Relaxed surfaces of YbBr2 (Pbcn)

Miller indices refer to the conventional cell with roughly a = 6.7 Å, b = 8.1 Å, c = 7.3 Å. A slab's termination, or an adsorbate's site, needn't be the most stable one. Unless it was free, the lattice is the bulk crystal's, which may come from another functional.

A (111) slab (24 Br and 12 Yb atoms), relaxed in r2SCAN with the first 12 atoms held:
36
Lattice="9.8236 0 0 -5.379 9.5107 0 0 0 27.3899" pbc="T T F"
Br -1.974 4.812 11.814
Yb 0.878 4.383 12.046
Yb 3.1 9.138 12.046
Br 3.73 4.38 12.534
Br 0.655 1.599 12.815
Br 6.479 1.234 13.423
Br -2.034 8.277 13.967
Br 3.789 7.912 14.575
Br 0.715 5.131 14.855
Yb 1.345 0.373 15.344
Yb 3.567 5.128 15.344
Br 6.419 4.699 15.576
Br 3.167 5.612 6.661
Br -1.881 7.401 8.126
Yb 5.31 6.616 8.166
Yb 3.147 3.238 8.262
Br 5.887 3.918 8.518
Br 0.707 3.799 9.27
Br 7.743 1.055 9.782
Br 3.713 1.137 10.175
Br 5.139 7.539 10.777
Yb -1.763 7.718 11.022
Yb 5.93 2.775 11.168
Br 1.042 7.202 11.329
Br 3.403 2.309 16.061
Yb -1.486 6.736 16.222
Yb 6.208 1.793 16.368
Br -0.694 1.972 16.613
Br 0.732 8.373 17.215
Br -3.298 8.456 17.608
Br 3.737 5.711 18.12
Br -1.442 5.593 18.872
Yb 1.297 6.273 19.128
Yb -0.866 2.895 19.224
Br 6.326 2.109 19.264
Br 1.278 3.899 20.729

A (121) slab (32 Br and 16 Yb atoms), relaxed in r2SCAN with the first 14 atoms held:
48
Lattice="9.8236 0 0 -0.9344 12.7348 0 0 0 28.2645" pbc="T T F"
Yb 3.1 9.171 12.354
Yb 0.41 12.544 12.581
Br 0.715 4.462 13.687
Br 5.1 10.779 13.729
Br 3.404 1.408 13.842
Yb 6.257 0.926 13.92
Br 7.789 7.725 13.884
Yb 3.567 4.299 14.147
Br 6.419 3.817 14.225
Br 1.1 10.235 14.183
Br 3.789 7.181 14.338
Br 9.109 0.763 14.38
Yb 8.479 5.417 15.486
Yb 5.789 8.789 15.713
Br 7.053 2.705 7.948
Br 8.062 5.991 9.635
Yb 8.429 1.182 9.81
Br 1.239 1.902 10.413
Yb 6.3 3.904 10.428
Br 5.218 8.356 10.596
Br 2.223 11.326 10.775
Yb 0.567 4.693 10.909
Br 8.132 11.309 10.912
Br 5.934 1.131 11.102
Br 0.97 7.599 11.14
Br 3.631 4.676 11.203
Yb 7.956 8.445 11.173
Br 6.087 0.786 16.817
Br 0.644 6.984 16.824
Br 3.238 3.899 16.966
Br 7.758 10.417 17.081
Yb 8.942 0.578 17.233
Br 6.402 6.441 17.208
Yb 0.792 9.876 17.152
Br 1.928 0.042 17.337
Br 3.686 9.777 17.328
Br 9.08 3.421 17.417
Yb 3.99 1.676 18.847
Yb 1.258 4.975 18.954
Br 0.792 9.62 19.927
Yb 6.29 6.116 20.038
Br 5.902 3.344 20.059
Br 3.373 6.573 20.084
Yb 3.588 9.524 20.146
Br 1.801 2.607 20.335
Br 3.912 12.277 20.483
Br 9.02 5.91 20.6
Br 6.212 8.819 20.855

A (121) slab (32 Br and 16 Yb atoms), relaxed in r2SCAN with the first 14 atoms held:
48
Lattice="9.8236 0 0 -0.9344 12.7348 0 0 0 28.2645" pbc="T T F"
Yb 3.1 9.171 12.354
Yb 0.41 12.544 12.581
Br 0.715 4.462 13.687
Br 5.1 10.779 13.729
Br 3.404 1.408 13.842
Yb 6.257 0.926 13.92
Br 7.789 7.725 13.884
Yb 3.567 4.299 14.147
Br 6.419 3.817 14.225
Br 1.1 10.235 14.183
Br 3.789 7.181 14.338
Br 9.109 0.763 14.38
Yb 8.479 5.417 15.486
Yb 5.789 8.789 15.713
Br 7.055 2.694 7.924
Br 8.07 6.058 9.548
Yb 8.442 1.239 9.841
Br 1.281 1.885 10.417
Yb 6.333 3.953 10.383
Br 5.218 8.357 10.611
Br 2.225 11.32 10.78
Yb 0.506 4.665 10.886
Br 8.121 11.323 10.928
Br 5.932 1.168 11.106
Br 3.643 4.662 11.22
Br 0.964 7.582 11.175
Yb 7.963 8.452 11.164
Br 6.088 0.784 16.822
Br 0.643 6.984 16.833
Br 3.239 3.899 16.976
Yb 0.793 9.876 17.147
Br 7.758 10.419 17.084
Yb 8.942 0.582 17.229
Br 6.404 6.444 17.212
Br 1.927 0.042 17.345
Br 3.687 9.78 17.329
Br 9.077 3.423 17.427
Yb 3.993 1.68 18.851
Yb 1.26 4.975 18.959
Br 0.792 9.617 19.923
Yb 6.292 6.117 20.04
Br 5.9 3.346 20.073
Br 3.373 6.574 20.093
Yb 3.588 9.526 20.146
Br 1.805 2.608 20.343
Br 3.909 12.277 20.489
Br 9.021 5.911 20.607
Br 6.21 8.819 20.862

A (120) slab (32 Br and 16 Yb atoms), relaxed in r2SCAN with the first 18 atoms held:
48
Lattice="7.2692 0 0 0 15.5304 0 0 0 29.3744" pbc="T T F"
Br 6.693 4.068 11.975
Br 6.693 11.758 12.021
Yb 5.452 14.248 12.826
Yb 1.817 10.521 13.077
Br 4.21 9.022 13.71
Br 4.21 1.182 13.757
Br 3.059 5.17 13.929
Br 3.059 13.011 13.882
Yb 5.452 3.672 14.562
Yb 1.817 15.475 14.813
Br 6.693 13.976 15.446
Br 6.693 6.135 15.492
Br 0.576 2.434 15.618
Br 0.576 10.124 15.664
Yb 5.452 8.626 16.297
Yb 1.817 4.898 16.548
Br 3.059 7.388 17.353
Br 3.059 15.078 17.4
Br 4.928 3.404 6.872
Br 0.452 0.552 8.288
Yb 4.989 1.039 8.426
Br 1.1 4.406 8.736
Yb 5.587 4.993 9.115
Br 7.037 7.611 9.202
Br 4.238 14.575 10.202
Br 3.829 6.889 10.256
Yb 1.211 2.159 10.422
Br 3.951 2.806 10.402
Br 3.033 10.629 10.496
Yb 5.419 9.264 11.128
Yb 1.374 6.093 11.192
Br 0.612 0.121 12.224
Br 0.34 8.119 12.723
Br 3.974 11.027 16.651
Br 4.247 3.495 17.151
Yb 1.784 9.883 18.246
Yb 5.009 13.054 18.183
Br 6.668 8.518 18.878
Br 0.316 0.81 18.973
Yb 4.846 1.457 18.953
Br 0.194 12.257 19.118
Br 0.603 4.572 19.173
Br 3.402 11.535 20.172
Yb 1.953 14.153 20.26
Br 4.734 14.74 20.638
Yb 1.355 2.577 20.948
Br 4.086 3.064 21.086
Br 1.294 0.212 22.502

A (100) slab (16 Br and 8 Yb atoms), relaxed in r2SCAN:
24
Lattice="7.2692 0 0 0 8.1576 0 0 0 28.5442" pbc="T T F"
Br 6.686 0.894 7.758
Br 3.051 7.263 7.758
Yb 1.651 0.886 9.401
Yb 5.285 7.271 9.401
Br 4.069 1.066 11.018
Br 0.617 3.144 10.971
Br 4.252 5.014 10.971
Br 0.435 7.092 11.018
Yb 5.52 2.977 12.63
Yb 1.885 5.181 12.63
Br 6.763 0.931 14.278
Br 3.129 3.148 14.266
Br 6.763 5.009 14.266
Br 3.129 7.227 14.278
Yb 1.885 1.102 15.915
Yb 5.52 7.056 15.915
Br 0.435 3.013 17.526
Br 4.069 5.145 17.526
Br 4.252 0.935 17.573
Br 0.617 7.223 17.573
Yb 5.285 3.193 19.143
Yb 1.651 4.965 19.143
Br 3.051 3.184 20.786
Br 6.686 4.973 20.786
